Relaxed structures from a DFT study of CO2 adsorbed on bare Mo(110)

They can include metastable forms and reference structures, such as a clean host or a free molecule. Learned potentials proposed many of the starting structures, and made any amorphous part.

A slab (CMo64O2), relaxed in r2SCAN+rVV10 with the first 32 atoms held:
67
Lattice="10.8912 0 0 -3.6304 10.2683 0 0 0 24" pbc="T T F"
Mo 0.908 1.284 5
Mo 3.63 1.284 5
Mo 6.353 1.284 5
Mo 9.076 1.284 5
Mo 0 3.851 5
Mo 2.723 3.851 5
Mo 5.446 3.851 5
Mo 8.168 3.851 5
Mo -0.908 6.418 5
Mo 1.815 6.418 5
Mo 4.538 6.418 5
Mo 7.261 6.418 5
Mo -1.815 8.985 5
Mo 0.908 8.985 5
Mo 3.63 8.985 5
Mo 6.353 8.985 5
Mo 0 0 7.223
Mo 2.723 0 7.223
Mo 5.446 0 7.223
Mo 8.168 0 7.223
Mo -0.908 2.567 7.223
Mo 1.815 2.567 7.223
Mo 4.538 2.567 7.223
Mo 7.261 2.567 7.223
Mo -1.815 5.134 7.223
Mo 0.908 5.134 7.223
Mo 3.63 5.134 7.223
Mo 6.353 5.134 7.223
Mo -2.723 7.701 7.223
Mo 0 7.701 7.223
Mo 2.723 7.701 7.223
Mo 5.446 7.701 7.223
Mo 9.096 1.306 9.425
Mo 5.443 3.849 9.448
Mo 1.777 6.373 9.389
Mo 0.914 1.279 9.458
Mo 3.648 1.266 9.459
Mo 6.361 1.273 9.466
Mo -0.009 3.841 9.456
Mo 2.726 3.843 9.455
Mo 8.162 3.857 9.458
Mo -0.918 6.421 9.454
Mo 4.532 6.426 9.463
Mo 7.237 6.438 9.463
Mo -1.811 8.986 9.455
Mo 0.92 8.976 9.47
Mo 3.647 8.983 9.458
Mo 6.35 8.987 9.462
Mo 8.204 0.046 11.577
Mo 10.879 0.014 11.576
Mo 4.577 2.547 11.584
Mo -0.898 2.574 11.574
Mo 1.82 2.563 11.575
Mo 7.267 2.612 11.569
Mo -1.808 5.143 11.583
Mo 0.897 5.135 11.565
Mo 3.615 5.125 11.578
Mo 6.322 5.161 11.587
Mo 2.68 7.617 11.566
Mo -0.004 7.701 11.593
Mo 8.148 7.718 11.587
Mo -0.869 10.254 11.588
Mo 5.463 0.037 11.698
Mo 5.494 7.664 11.803
C 3.714 8.594 13.118
O 3.333 9.89 13.299
O 4.774 8.17 13.726

A slab (CMo64O2), relaxed in r2SCAN+rVV10 with the first 32 atoms held:
67
Lattice="10.8912 0 0 -3.6304 10.2683 0 0 0 24" pbc="T T F"
Mo 0.908 1.284 5
Mo 3.63 1.284 5
Mo 6.353 1.284 5
Mo 9.076 1.284 5
Mo 0 3.851 5
Mo 2.723 3.851 5
Mo 5.446 3.851 5
Mo 8.168 3.851 5
Mo -0.908 6.418 5
Mo 1.815 6.418 5
Mo 4.538 6.418 5
Mo 7.261 6.418 5
Mo -1.815 8.985 5
Mo 0.908 8.985 5
Mo 3.63 8.985 5
Mo 6.353 8.985 5
Mo 0 0 7.223
Mo 2.723 0 7.223
Mo 5.446 0 7.223
Mo 8.168 0 7.223
Mo -0.908 2.567 7.223
Mo 1.815 2.567 7.223
Mo 4.538 2.567 7.223
Mo 7.261 2.567 7.223
Mo -1.815 5.134 7.223
Mo 0.908 5.134 7.223
Mo 3.63 5.134 7.223
Mo 6.353 5.134 7.223
Mo -2.723 7.701 7.223
Mo 0 7.701 7.223
Mo 2.723 7.701 7.223
Mo 5.446 7.701 7.223
Mo 2.725 3.842 9.445
Mo 5.428 3.834 9.441
Mo 7.27 6.439 9.441
Mo 0.895 8.993 9.437
Mo 6.362 8.986 9.445
Mo 0.909 1.283 9.462
Mo 3.629 1.284 9.463
Mo 6.358 1.279 9.454
Mo 9.079 1.276 9.453
Mo 0.008 3.85 9.453
Mo 8.171 3.849 9.451
Mo -0.902 6.415 9.454
Mo 1.822 6.412 9.465
Mo 4.55 6.409 9.479
Mo -1.816 8.985 9.463
Mo 3.638 8.98 9.465
Mo 2.723 0 11.591
Mo 8.172 0.007 11.577
Mo 7.288 2.538 11.603
Mo -0.89 2.555 11.579
Mo 1.833 2.576 11.592
Mo 4.528 2.589 11.573
Mo -1.779 5.118 11.603
Mo 0.902 5.128 11.577
Mo 6.47 5.051 11.638
Mo 0.006 7.699 11.588
Mo 8.144 7.703 11.573
Mo 2.636 7.762 11.611
Mo 7.258 10.248 11.592
Mo 1.82 10.263 11.588
Mo 3.65 5.15 11.67
Mo 5.437 7.677 11.67
O 3.969 6.82 12.793
C 6.356 5.132 13.66
O 6.29 5.178 14.809

A slab (CMo64O2), relaxed in rev-vdW-DF2 with the first 32 atoms held:
67
Lattice="10.9054 0 0 -3.6351 10.2817 0 0 0 24.0312" pbc="T T F"
Mo 0.909 1.286 5.007
Mo 3.635 1.286 5.007
Mo 6.361 1.286 5.007
Mo 9.088 1.286 5.007
Mo 0 3.856 5.007
Mo 2.727 3.856 5.007
Mo 5.453 3.856 5.007
Mo 8.179 3.856 5.007
Mo -0.909 6.426 5.007
Mo 1.817 6.426 5.007
Mo 4.544 6.426 5.007
Mo 7.27 6.426 5.007
Mo -1.817 8.997 5.007
Mo 0.909 8.997 5.007
Mo 3.635 8.997 5.007
Mo 6.361 8.997 5.007
Mo 0 0 7.232
Mo 2.727 0 7.232
Mo 5.453 0 7.232
Mo 8.179 0 7.232
Mo -0.909 2.57 7.232
Mo 1.817 2.57 7.232
Mo 4.544 2.57 7.232
Mo 7.27 2.57 7.232
Mo -1.817 5.141 7.232
Mo 0.909 5.141 7.232
Mo 3.635 5.141 7.232
Mo 6.361 5.141 7.232
Mo -2.727 7.711 7.232
Mo 0 7.711 7.232
Mo 2.727 7.711 7.232
Mo 5.453 7.711 7.232
Mo 2.698 3.815 9.402
Mo 0.901 1.274 9.467
Mo 3.635 1.284 9.461
Mo 6.36 1.289 9.458
Mo 9.084 1.286 9.47
Mo -0.002 3.855 9.461
Mo 5.446 3.862 9.478
Mo 8.171 3.86 9.454
Mo -0.905 6.426 9.458
Mo 1.826 6.422 9.479
Mo 4.551 6.435 9.485
Mo 7.256 6.431 9.484
Mo -1.816 8.992 9.47
Mo 0.915 8.991 9.454
Mo 3.645 8.984 9.484
Mo 6.37 9.008 9.453
Mo 0.007 0.01 11.596
Mo 2.733 0.007 11.589
Mo 5.468 0.002 11.594
Mo 8.202 0.022 11.572
Mo -0.903 2.579 11.589
Mo 1.819 2.574 11.583
Mo 4.539 2.583 11.6
Mo 7.252 2.604 11.608
Mo 0.922 5.14 11.6
Mo 3.609 5.101 11.617
Mo -1.82 5.156 11.594
Mo -2.715 7.739 11.572
Mo 0.037 7.705 11.608
Mo 6.463 5.091 11.704
Mo 5.447 7.703 11.694
Mo 2.646 7.79 11.704
C 4.46 6.306 13.111
O 5.787 6.237 13.406
O 3.95 7.534 13.405

A slab (CMo64O2), relaxed in vdW-DF2 with the first 32 atoms held:
67
Lattice="11.1831 0 0 -3.7277 10.5435 0 0 0 24.6432" pbc="T T F"
Mo 0.932 1.318 5.134
Mo 3.727 1.318 5.134
Mo 6.523 1.318 5.134
Mo 9.319 1.318 5.134
Mo 0 3.954 5.134
Mo 2.796 3.954 5.134
Mo 5.592 3.954 5.134
Mo 8.387 3.954 5.134
Mo -0.932 6.59 5.134
Mo 1.864 6.59 5.134
Mo 4.66 6.59 5.134
Mo 7.456 6.59 5.134
Mo -1.864 9.226 5.134
Mo 0.932 9.226 5.134
Mo 3.727 9.226 5.134
Mo 6.523 9.226 5.134
Mo 0 0 7.417
Mo 2.796 0 7.417
Mo 5.592 0 7.417
Mo 8.387 0 7.417
Mo -0.932 2.636 7.417
Mo 1.864 2.636 7.417
Mo 4.66 2.636 7.417
Mo 7.456 2.636 7.417
Mo -1.864 5.272 7.417
Mo 0.932 5.272 7.417
Mo 3.727 5.272 7.417
Mo 6.523 5.272 7.417
Mo -2.796 7.907 7.417
Mo 0 7.907 7.417
Mo 2.796 7.907 7.417
Mo 5.592 7.907 7.417
Mo 2.763 3.907 9.639
Mo 0.922 1.305 9.709
Mo 3.728 1.316 9.705
Mo 6.52 1.321 9.703
Mo 9.314 1.319 9.714
Mo -0.002 3.953 9.705
Mo 5.583 3.963 9.726
Mo 8.377 3.96 9.695
Mo -0.928 6.588 9.703
Mo 1.876 6.585 9.727
Mo 4.667 6.6 9.737
Mo 7.44 6.595 9.73
Mo -1.862 9.22 9.714
Mo 0.941 9.218 9.695
Mo 3.737 9.212 9.73
Mo 6.534 9.24 9.691
Mo 0.011 0.015 11.893
Mo 2.806 0.009 11.884
Mo 8.422 0.021 11.866
Mo -0.925 2.648 11.884
Mo 1.863 2.635 11.882
Mo 4.643 2.658 11.894
Mo 7.43 2.678 11.908
Mo 3.685 5.208 11.928
Mo 0.957 5.264 11.894
Mo 9.31 5.29 11.893
Mo -2.789 7.947 11.866
Mo 0.047 7.898 11.908
Mo 1.885 10.539 11.893
Mo 6.649 5.205 12.017
Mo 5.607 7.929 11.981
Mo 2.691 8.004 12.017
C 4.559 6.447 13.448
O 5.882 6.356 13.747
O 4.031 7.663 13.746

A slab (CMo64O2), relaxed in rev-vdW-DF2 with the first 32 atoms held:
67
Lattice="10.9054 0 0 -3.6351 10.2817 0 0 0 24.0312" pbc="T T F"
Mo 0.909 1.286 5.007
Mo 3.635 1.286 5.007
Mo 6.361 1.286 5.007
Mo 9.088 1.286 5.007
Mo 0 3.856 5.007
Mo 2.727 3.856 5.007
Mo 5.453 3.856 5.007
Mo 8.179 3.856 5.007
Mo -0.909 6.426 5.007
Mo 1.817 6.426 5.007
Mo 4.544 6.426 5.007
Mo 7.27 6.426 5.007
Mo -1.817 8.997 5.007
Mo 0.909 8.997 5.007
Mo 3.635 8.997 5.007
Mo 6.361 8.997 5.007
Mo 0 0 7.232
Mo 2.727 0 7.232
Mo 5.453 0 7.232
Mo 8.179 0 7.232
Mo -0.909 2.57 7.232
Mo 1.817 2.57 7.232
Mo 4.544 2.57 7.232
Mo 7.27 2.57 7.232
Mo -1.817 5.141 7.232
Mo 0.909 5.141 7.232
Mo 3.635 5.141 7.232
Mo 6.361 5.141 7.232
Mo -2.727 7.711 7.232
Mo 0 7.711 7.232
Mo 2.727 7.711 7.232
Mo 5.453 7.711 7.232
Mo 3.62 1.267 9.425
Mo 0.903 1.286 9.472
Mo 6.352 1.287 9.475
Mo 9.088 1.282 9.463
Mo 2.733 3.835 9.457
Mo 0.004 3.855 9.46
Mo 5.445 3.863 9.465
Mo 8.171 3.858 9.473
Mo -0.907 6.425 9.466
Mo 1.83 6.419 9.472
Mo 4.557 6.414 9.495
Mo 7.282 6.446 9.456
Mo -1.818 8.996 9.471
Mo 0.904 8.998 9.45
Mo 3.644 8.989 9.474
Mo 6.373 8.995 9.452
Mo 2.751 0.024 11.587
Mo 5.457 0 11.596
Mo 8.195 0.002 11.588
Mo 7.314 2.504 11.615
Mo -0.9 2.564 11.602
Mo 1.828 2.578 11.6
Mo -1.803 5.131 11.602
Mo 0.919 5.138 11.586
Mo 0.007 7.712 11.598
Mo 8.171 7.73 11.594
Mo 2.654 7.774 11.63
Mo 7.265 10.261 11.598
Mo 4.566 2.654 11.685
Mo 6.481 5.108 11.667
Mo 3.591 5.162 11.694
Mo 5.459 7.665 11.675
O 4.003 6.811 12.824
C 5.456 3.742 13.102
O 6.032 4.567 13.834

A slab (CMo64O2), relaxed in vdW-DF2 with the first 32 atoms held:
67
Lattice="11.1831 0 0 -3.7277 10.5435 0 0 0 24.6432" pbc="T T F"
Mo 0.932 1.318 5.134
Mo 3.727 1.318 5.134
Mo 6.523 1.318 5.134
Mo 9.319 1.318 5.134
Mo 0 3.954 5.134
Mo 2.796 3.954 5.134
Mo 5.592 3.954 5.134
Mo 8.387 3.954 5.134
Mo -0.932 6.59 5.134
Mo 1.864 6.59 5.134
Mo 4.66 6.59 5.134
Mo 7.456 6.59 5.134
Mo -1.864 9.226 5.134
Mo 0.932 9.226 5.134
Mo 3.727 9.226 5.134
Mo 6.523 9.226 5.134
Mo 0 0 7.417
Mo 2.796 0 7.417
Mo 5.592 0 7.417
Mo 8.387 0 7.417
Mo -0.932 2.636 7.417
Mo 1.864 2.636 7.417
Mo 4.66 2.636 7.417
Mo 7.456 2.636 7.417
Mo -1.864 5.272 7.417
Mo 0.932 5.272 7.417
Mo 3.727 5.272 7.417
Mo 6.523 5.272 7.417
Mo -2.796 7.907 7.417
Mo 0 7.907 7.417
Mo 2.796 7.907 7.417
Mo 5.592 7.907 7.417
Mo 0.925 1.317 9.715
Mo 3.713 1.299 9.669
Mo 6.509 1.321 9.721
Mo 9.323 1.313 9.704
Mo 2.804 3.929 9.7
Mo 0.006 3.953 9.704
Mo 5.583 3.964 9.717
Mo 8.383 3.954 9.714
Mo -0.932 6.59 9.711
Mo 1.874 6.585 9.716
Mo 4.67 6.579 9.735
Mo 7.466 6.605 9.707
Mo -1.864 9.223 9.716
Mo 0.926 9.227 9.692
Mo 3.734 9.22 9.72
Mo 6.536 9.22 9.695
Mo 2.828 0.03 11.884
Mo 5.591 0.004 11.896
Mo 8.413 0.008 11.883
Mo -0.915 2.633 11.901
Mo 1.878 2.639 11.899
Mo 7.522 2.553 11.905
Mo -1.854 5.26 11.9
Mo 0.948 5.267 11.881
Mo 0.008 7.91 11.899
Mo 8.368 7.932 11.898
Mo 2.699 7.999 11.935
Mo 7.451 10.52 11.896
Mo 4.687 2.756 12.004
Mo 6.659 5.224 11.956
Mo 3.656 5.301 11.992
Mo 5.61 7.853 11.971
O 4.092 6.997 13.12
C 5.577 3.804 13.505
O 6.121 4.574 14.286
